Relaxed structures: I-42d MgGeP2(110) on F-43m AlP(110)

1 cell of MgGeP2(110) on 2 of AlP(110), with [1-1-1] along [1-1-2]; the film is strained by +3.2% and −4.9% in the plane and +0.0% along its normal. The learned potential PET-MAD placed the film on the substrate, for up to three pairs of terminations. DFT then relaxed up to 6 Å on each side of the interface, with the rest of the substrate held and the rest of the film rigid, and the same atoms of each slab alone.

The strained slab of I-42d MgGeP2(110) alone (9 Ge, 9 Mg and 18 P atoms), relaxed in r2SCAN+rVV10:
36
Lattice="3.8633 5.4636 0 -3.8633 5.4636 0 0 0 30.24" pbc="T T F"
P 0.033 6.691 6.572
P -0.188 1.118 6.992
Mg -1.966 7.978 7.27
Ge 1.741 7.743 7.418
P -1.979 4.067 8.85
Mg 0.015 5.576 8.9
Ge 0.009 10.901 9
P 1.998 4.089 9.19
P 0.082 1.314 10.923
Ge 1.91 2.723 11.072
Mg -1.928 2.784 11.057
P -0.105 6.792 11.151
P 1.831 4.078 12.957
Mg -0.007 0.054 13.089
Ge -0.006 5.47 13.088
P -1.846 4.078 13.214
P 0.089 6.808 14.991
Ge -1.935 2.739 15.117
Mg 1.928 2.786 15.118
P -0.098 1.347 15.25
P -2.032 4.078 17.021
Mg -0.007 5.518 17.153
Ge 3.857 5.47 17.152
P 2.017 4.078 17.279
P 0.097 1.328 19.088
Mg -1.94 2.783 19.171
Ge -1.917 8.185 19.164
P -0.088 6.779 19.326
P 1.864 4.095 21.042
Ge -0.021 5.424 21.241
Mg 0.003 0.097 21.34
P -1.887 4.053 21.374
Ge 2.105 7.728 22.809
Mg -1.916 7.965 22.954
P 0.17 6.581 23.256
P -0.038 1.225 23.653
